Relaxed structures from a DFT study of an O vacancy near the interface of Al2O3 on 4H-SiC(0001)

They can include metastable forms and reference structures, such as a clean host or a free molecule. Learned potentials proposed many of the starting structures, and made any amorphous part.

A periodic cell (Al100C150H8O161Si150), relaxed in HSE06:
569
Lattice="10.6706 11.0892 0 -11.5242 11.0892 0 0.2194 0.2714 24.2736" pbc="T T T"
C -3.348 11.878 0.114
C 7.743 11.88 0.132
C -0.783 3.077 0.223
C -3.794 3.738 0.22
C -4.605 6.652 0.202
C 0.435 8.198 0.238
C -2.414 8.902 0.231
C -5.506 9.624 0.173
C 5.579 9.624 0.197
C -1.206 14.167 0.216
C -4.217 14.83 0.215
C -7.25 15.526 0.187
C 3.851 15.525 0.18
C -5.046 17.739 0.232
C -0.001 19.298 0.207
C 0.04 0.079 0.303
C -7.672 7.511 0.262
C 3.419 7.515 0.302
C -8.515 10.478 0.268
C 2.58 10.477 0.301
C -0.378 11.173 0.302
C -6.352 12.601 0.329
C 4.738 12.599 0.327
C -2.86 19.994 0.258
C 2.209 2.335 0.366
C 1.283 5.229 0.379
C -1.644 5.968 0.432
C 1.786 13.424 0.376
C 0.853 16.321 0.36
C -2.074 17.064 0.431
Si -2.5 2.512 0.796
Si -6.359 6.19 0.753
Si 4.732 6.186 0.775
Si -4.203 8.395 0.781
Si 6.885 8.393 0.804
Si 6.051 11.348 0.815
Si -5.04 11.35 0.802
Si -2.924 13.603 0.789
Si -5.924 14.355 0.848
Si 5.171 14.352 0.849
Si 0.452 1.833 0.875
Si -3.373 5.441 0.9
Si 1.7 7.004 0.89
Si -7.179 9.206 0.889
Si 3.916 9.205 0.922
Si -10.229 9.894 0.889
Si 0.868 9.893 0.901
Si -2.103 10.672 0.854
Si 8.988 10.671 0.871
Si 0.026 12.927 0.879
Si -3.802 16.532 0.908
Si 1.268 18.103 0.858
Si 2.631 4.048 1.006
Si -1.192 7.689 0.995
Si -8.039 12.157 0.983
Si 3.056 12.158 1
Si 2.201 15.144 1
Si -1.619 18.785 0.989
Si -0.398 4.731 1.058
Si -0.828 15.825 1.05
C -2.508 2.512 2.727
C -6.368 6.222 2.696
C 4.728 6.219 2.717
C -4.198 8.431 2.706
C 6.895 8.429 2.726
C -5.061 11.378 2.726
C 6.032 11.378 2.735
C -2.932 13.602 2.726
C 0.482 1.793 2.774
C -3.376 5.463 2.787
C 1.743 6.958 2.791
C -1.227 7.698 2.848
C -7.213 9.2 2.769
C 3.883 9.199 2.795
C -10.19 9.918 2.782
C 0.906 9.917 2.788
C -2.087 10.655 2.754
C 9.008 10.656 2.767
C -8.06 12.141 2.83
C 3.037 12.141 2.841
C 0.055 12.886 2.777
C -5.927 14.353 2.757
C 5.164 14.35 2.754
C 2.18 15.111 2.847
C -3.801 16.553 2.796
C 1.315 18.052 2.769
C -1.652 18.789 2.847
C 2.611 4.017 2.853
C -0.388 4.731 2.888
C -0.815 15.824 2.884
Si -1.237 1.292 3.391
Si -2.111 4.225 3.427
Si -5.092 4.99 3.38
Si 3.042 5.749 3.422
Si -2.95 7.196 3.402
Si -5.919 7.943 3.35
Si 5.177 7.938 3.371
Si -8.916 8.685 3.409
Si 2.18 8.683 3.419
Si -0.809 9.433 3.418
Si -3.791 10.153 3.377
Si 7.305 10.152 3.386
Si -6.76 10.904 3.411
Si 4.335 10.903 3.424
Si -9.776 11.64 3.418
Si 1.319 11.641 3.421
Si -1.665 12.382 3.391
Si -4.64 13.109 3.368
Si 6.455 13.108 3.366
Si -7.617 13.87 3.437
Si 3.473 13.873 3.435
Si -2.537 15.315 3.434
Si -5.514 16.078 3.396
Si 2.611 16.845 3.408
Si -3.372 18.285 3.413
Si -1.233 20.522 3.421
Si 0.904 3.499 3.458
Si 0.052 6.468 3.462
Si 0.473 14.594 3.458
Si -0.374 17.562 3.459
C 0.908 3.498 5.334
C -2.101 4.235 5.312
C 3.039 5.732 5.314
C 0.049 6.462 5.336
C -2.953 7.203 5.293
C -5.928 7.942 5.266
C 5.168 7.938 5.285
C -8.913 8.681 5.306
C 2.18 8.678 5.311
C -0.808 9.431 5.304
C -3.796 10.153 5.281
C 7.299 10.152 5.287
C -6.777 10.898 5.303
C 4.316 10.896 5.312
C -9.772 11.638 5.309
C 1.322 11.636 5.307
C -1.664 12.38 5.295
C 9.435 12.381 5.292
C -4.65 13.108 5.282
C 6.443 13.109 5.274
C -7.626 13.857 5.321
C 3.458 13.857 5.316
C 0.473 14.59 5.334
C -2.527 15.325 5.322
C -5.512 16.077 5.299
C 5.577 16.077 5.277
C 2.606 16.826 5.303
C -0.376 17.557 5.337
C -3.374 18.291 5.307
C -1.233 20.52 5.309
Si 0.471 1.774 5.934
Si 2.619 4.001 5.938
Si -0.385 4.729 5.93
Si -3.386 5.476 5.903
Si 4.743 6.219 5.938
Si 1.759 6.954 5.939
Si -1.243 7.703 5.912
Si -4.23 8.436 5.918
Si 6.87 8.432 5.927
Si -7.202 9.172 5.926
Si 3.889 9.167 5.932
Si 0.9 9.911 5.926
Si -2.095 10.655 5.919
Si 9.003 10.656 5.919
Si -5.073 11.383 5.923
Si 6.023 11.384 5.917
Si -8.061 12.129 5.929
Si 3.029 12.128 5.927
Si 0.044 12.863 5.934
Si -2.954 13.601 5.931
Si 8.144 13.599 5.915
Si -5.917 14.35 5.928
Si 5.168 14.35 5.906
Si 2.18 15.096 5.934
Si -0.814 15.827 5.943
Si -3.804 16.567 5.932
Si 4.31 17.314 5.917
Si 1.33 18.05 5.946
Si -1.666 18.793 5.932
Si 0.475 21 5.932
C 0.47 1.775 7.82
C 2.619 3.996 7.824
C -0.383 4.726 7.812
C -3.382 5.476 7.78
C 4.739 6.215 7.835
C 1.755 6.941 7.823
C -1.242 7.7 7.786
C -4.232 8.434 7.812
C 6.863 8.432 7.818
C -7.206 9.173 7.827
C 3.877 9.163 7.834
C 0.901 9.898 7.81
C -2.096 10.649 7.809
C 8.998 10.658 7.806
C -5.083 11.374 7.816
C 6.008 11.378 7.804
C -8.065 12.13 7.813
C 3.024 12.123 7.811
C 0.049 12.857 7.817
C -2.958 13.599 7.821
C 8.136 13.599 7.804
C 5.161 14.349 7.787
C -5.914 14.351 7.817
C 2.176 15.09 7.819
C -0.813 15.827 7.823
C -3.796 16.572 7.816
C 4.306 17.313 7.807
C 1.328 18.041 7.832
C -1.668 18.797 7.811
C 0.476 20.992 7.816
Si -0.828 2.998 8.424
Si 1.332 5.214 8.44
Si -1.675 5.975 8.391
Si -4.656 6.706 8.433
Si 0.466 8.17 8.42
Si -2.524 8.921 8.437
Si 8.569 8.933 8.449
Si -0.381 11.124 8.433
Si -3.388 11.868 8.449
Si 7.703 11.873 8.437
Si -6.35 12.624 8.44
Si 4.734 12.622 8.418
Si -9.341 13.364 8.444
Si 1.757 13.364 8.446
Si -1.242 14.091 8.423
Si 6.859 14.848 8.413
Si 3.885 15.584 8.431
Si -0.81 22.22 8.433
Si 3.453 7.437 8.471
Si -5.504 9.654 8.494
Si 5.585 9.655 8.466
Si -8.491 10.407 8.453
Si 2.597 10.403 8.457
Si -4.217 14.862 8.47
Si -7.193 15.57 8.464
Si 0.895 16.317 8.461
Si -2.092 17.077 8.45
Si -5.073 17.795 8.468
Si 3.03 18.545 8.467
Si 0.039 19.267 8.456
C 2.177 2.287 10.348
C -0.851 2.995 10.324
C 1.329 5.193 10.347
C -1.671 5.975 10.252
C -4.651 6.691 10.31
C 0.469 8.146 10.301
C -2.512 8.911 10.328
C 8.559 8.951 10.33
C -8.497 10.42 10.348
C -0.373 11.101 10.321
C -3.402 11.852 10.35
C 7.672 11.875 10.337
C -6.356 12.628 10.309
C 4.725 12.631 10.288
C -1.242 14.076 10.291
C 6.848 14.856 10.304
C 3.879 15.579 10.323
C -2.073 17.099 10.322
C 0.046 19.259 10.348
C -0.812 22.215 10.315
C 3.427 7.423 10.396
C -5.499 9.633 10.431
C 5.563 9.646 10.373
C 2.588 10.407 10.372
C 1.763 13.37 10.358
C -4.199 14.879 10.383
C -7.188 15.557 10.369
C 0.892 16.305 10.367
C -5.075 17.794 10.352
C 3.022 18.547 10.37
Si 0.459 1.765 10.895
Si -0.415 4.736 10.852
Si -3.362 5.487 10.918
Si 1.707 6.909 10.943
Si -1.237 7.673 10.898
Si -2.095 10.631 10.916
Si 8.985 10.674 10.923
Si -8.06 12.151 10.93
Si 0.042 12.846 10.885
Si -2.945 13.587 10.864
Si 8.086 13.602 10.871
Si 5.153 14.347 10.913
Si -0.843 15.817 10.933
Si 4.321 17.306 10.935
Si 0.468 20.979 10.945
Si 2.635 3.991 10.973
Si 4.758 6.199 10.967
Si -4.192 8.369 11.034
Si 6.863 8.424 11.009
Si -7.234 9.183 11.017
Si 3.858 9.153 10.97
Si 0.887 9.85 10.955
Si -5.128 11.382 11.009
Si 5.954 11.381 10.97
Si 3.044 12.147 10.956
Si -5.89 14.326 11.002
Si 2.182 15.101 10.953
Si -3.744 16.637 11.044
Si 1.318 18.022 10.98
Si -1.675 18.826 10.974
H 0.45 1.76 12.376
H 0.058 12.792 12.358
H 4.316 17.276 12.427
O -0.513 4.844 12.475
O -3.171 5.49 12.543
H 4.704 6.182 12.464
O -2.973 13.498 12.524
O 7.957 13.64 12.54
O -0.949 15.722 12.515
O 2.76 4.019 12.649
O -1.162 7.653 12.589
O -4.001 8.11 12.6
O 6.894 8.314 12.607
O 3.712 9.227 12.634
O 0.853 9.565 12.6
O -1.977 10.64 12.556
O 9.068 10.829 12.552
O 5.72 11.426 12.594
O -5.339 11.499 12.642
O -8.012 12.236 12.588
O 3.183 12.222 12.632
O -5.817 14.207 12.641
O 5.122 14.281 12.58
O 2.327 15.142 12.632
O 1.411 17.994 12.643
O -1.783 19.038 12.621
O 0.425 20.81 12.585
O 1.58 6.843 12.656
O -7.402 9.332 12.663
O -3.543 16.858 12.654
Al 4.227 10.842 13.449
Al -2.028 4.255 13.512
Al -3.396 18.552 13.546
Al -6.881 11.007 13.59
Al -4.484 13.424 13.604
Al 3.483 14.009 13.61
Al -0.051 6.199 13.683
Al -2.895 7.184 13.666
Al 2.051 8.491 13.698
Al -0.848 9.327 13.674
Al -1.86 12.047 13.749
Al 9.128 12.288 13.745
Al -2.102 15.106 13.671
Al 1.572 19.706 13.685
Al -1.358 20.629 13.703
Al 6.39 13.511 13.766
Al -7.985 13.755 13.779
Al 2.134 16.627 13.917
Al 2.695 5.383 14.043
O -1.111 13.628 14.119
O -0.913 2.868 14.156
O -1.62 5.83 14.441
O -0.477 11.007 14.362
O 10.497 11.289 14.377
O -3.502 12.063 14.548
O -3.717 14.815 14.529
O -3.483 3.857 14.599
O 1.05 4.934 14.601
O -2.277 8.73 14.598
O 2.627 10.187 14.563
O -8.427 10.336 14.629
O 7.503 12.198 14.569
O -6.756 12.716 14.635
O -2.848 20.08 14.604
O 2.915 7.094 14.722
O 0.415 8.226 14.707
O -9.574 13.123 14.669
O 4.694 13.121 14.653
O 3.497 15.558 14.733
O 2.451 18.289 14.732
O 3.845 4.225 14.828
O 1.706 12.988 14.761
O 0.014 19.941 14.78
Al -10.01 11.318 14.899
Al 1.182 11.294 14.912
Al 0.586 3.2 15.009
Al 0.322 14.042 15.03
O 0.86 15.764 14.954
O -5.89 10.346 15.123
O 5.099 10.559 15.11
O -1.704 16.204 15.066
O -3.788 17.906 15.23
O -3.773 6.87 15.265
Al -4.394 11.14 15.718
Al 6.687 11.218 15.74
Al -3.525 16.19 15.712
Al -3.471 5.199 15.763
Al -0.287 16.635 16.022
Al -7.263 9.639 16.065
Al 3.772 9.688 16.05
Al -2.962 8.352 16.2
Al -3.364 19.514 16.206
Al -6.737 12.467 16.349
Al 4.358 12.517 16.264
Al 3.976 15.521 16.426
Al -6.933 15.505 16.451
Al 2.387 18.314 16.494
Al 2.952 7.126 16.564
Al 0.415 8.337 16.593
O -10.455 10.945 16.612
O 0.656 10.953 16.589
O -0.486 13.612 16.601
O 0.531 18.052 16.621
Al -0.047 19.779 16.591
O 0.045 2.735 16.668
O 2.216 8.926 16.71
O -5.11 15.414 16.695
O 4.52 8.238 16.836
O -8.815 8.968 16.806
O -3.679 9.991 16.846
O -5.031 12.48 16.808
O 5.779 15.513 16.797
O -6.612 8.024 16.885
O 7.344 10.059 16.873
O 6.03 12.541 16.879
O 3.441 11.193 16.985
O -2.221 5.148 17.066
O 1.15 6.785 17.104
O -1.352 8.454 17.145
O -7.515 11.097 17.093
O 3.637 13.901 17.148
O -1.813 19.627 17.133
O 3.827 5.755 17.152
O -7.308 13.887 17.234
O -2.535 16.245 17.311
O 2.816 16.67 17.27
Al -0.102 12.237 17.631
Al 0.33 1.23 17.696
O -3.799 7.452 17.725
Al -4.61 14.009 17.712
Al 6.514 14.072 17.736
Al -1.434 14.743 17.75
O -0.02 15.855 17.681
O -4.24 18.58 17.683
Al -0.93 3.821 17.835
Al -9.149 10.544 17.848
Al 1.885 10.472 17.817
O -2.914 13.781 18.11
O -2.452 2.791 18.178
Al -5.474 7.776 18.22
Al 5.605 7.801 18.174
Al -2.442 6.437 18.267
Al -2.869 17.644 18.347
O -9.525 12.273 18.39
Al 0.481 5.987 18.546
O -1.358 11.251 18.476
O 9.71 11.262 18.489
O 1.481 12.253 18.476
Al 1.503 16.291 18.463
O 0.59 9.161 18.605
Al -3.938 10.27 18.636
Al 2.926 13.236 18.619
O 0.169 20.237 18.59
Al 7.12 10.356 18.664
Al -8.106 13.279 18.71
Al -1.154 9.42 18.838
O -5.505 9.468 18.912
O 5.575 9.502 18.935
Al -1.614 20.281 18.938
O -0.245 2.468 19.145
O -0.762 13.635 19.138
O 2.025 14.689 19.245
O -1.028 6.901 19.256
O -8.379 10.034 19.345
O 2.714 10.008 19.283
O -4.003 11.846 19.444
Al -2.33 12.549 19.368
Al 8.797 12.578 19.375
O -5.307 14.573 19.374
O 5.746 14.563 19.359
O -1.706 18.417 19.415
O -5.755 6.468 19.529
O 5.397 6.53 19.549
O -2.818 9.242 19.514
O 6.987 11.972 19.496
O -6.787 12.264 19.541
O 4.225 12.268 19.487
O 8.213 9.384 19.597
O 2.71 3.407 19.658
O -2.991 5.53 19.686
Al 4.311 10.444 19.708
Al -6.752 10.461 19.688
O -3.373 16.649 19.739
O 1.282 17.569 19.701
O 1.557 6.674 19.838
Al 1.368 19.571 19.823
Al -4.637 5.136 19.943
Al 1.775 8.52 19.887
Al -5.033 16.255 19.937
Al 1.152 2.897 20.136
Al 0.655 13.926 20.118
Al 5.538 13.136 20.442
Al -5.648 13.247 20.546
O -7.694 8.169 20.594
O 3.396 8.232 20.651
Al -1.646 6.216 20.882
O -0.89 9.794 20.872
Al -2.096 17.434 20.903
Al 4.414 6.944 21.044
O -1.31 20.829 20.983
Al -6.677 6.921 21.085
O -10.023 12.449 21.113
O 1.125 12.478 21.098
O 0.634 4.222 21.195
O -1.859 12.311 21.18
O 9.194 12.301 21.193
O 0.246 15.279 21.17
Al -2.529 9.185 21.343
Al 1.505 5.835 21.449
Al 8.518 9.215 21.393
Al 1.063 16.932 21.431
O -6.566 10.327 21.46
O 4.5 10.385 21.481
Al -0.336 11.382 21.508
Al 10.729 11.401 21.505
O 0.955 20.18 21.52
O 3.413 5.551 21.644
O -2.799 7.394 21.587
O 1.347 9.163 21.573
O 4.008 13.668 21.605
O 2.992 16.585 21.619
O -7.04 13.665 21.705
O -0.514 17.956 21.737
O -3.27 18.519 21.683
O -4.634 5.161 21.773
O -0.144 6.85 21.798
O -4.284 13.434 21.781
O 6.775 13.429 21.802
O -5.058 16.251 21.778
O -5.346 7.89 21.857
O 5.706 7.906 21.896
O -3.782 10.357 21.92
O -1.877 4.685 22.004
Al -8.059 9.351 22.043
O 7.266 10.387 21.962
O -2.275 15.809 22.006
Al 3.02 9.366 22.1
Al 2.609 12.55 22.15
Al -8.533 12.566 22.125
Al -3.224 12.038 22.355
Al 7.849 12.048 22.382
Al -3.456 3.956 22.527
Al -4.166 6.803 22.534
Al -5.306 9.609 22.477
Al 5.755 9.624 22.503
Al -3.853 15.067 22.518
Al -0.447 19.663 22.518
Al 0.008 8.496 22.583
Al -7.601 15.2 22.616
Al 3.518 15.173 22.619
Al -4.646 17.895 22.568
Al -0.27 4.23 22.737
Al -0.69 15.314 22.722
O -8.348 10.984 23.045
O -7.567 8.05 23.122
O -1.728 9.099 23.097
O 2.751 10.989 23.083
O -2.194 20.208 23.134
O 2.6 2.845 23.187
O 1.22 5.275 23.241
O 3.501 8.082 23.177
O -11.222 11.352 23.169
O -0.099 11.403 23.166
O 2.203 13.916 23.2
O 0.792 16.355 23.22
H -6.165 12.876 23.511
H 4.935 12.864 23.507
H -1.366 6.293 23.617
H -1.803 17.385 23.617
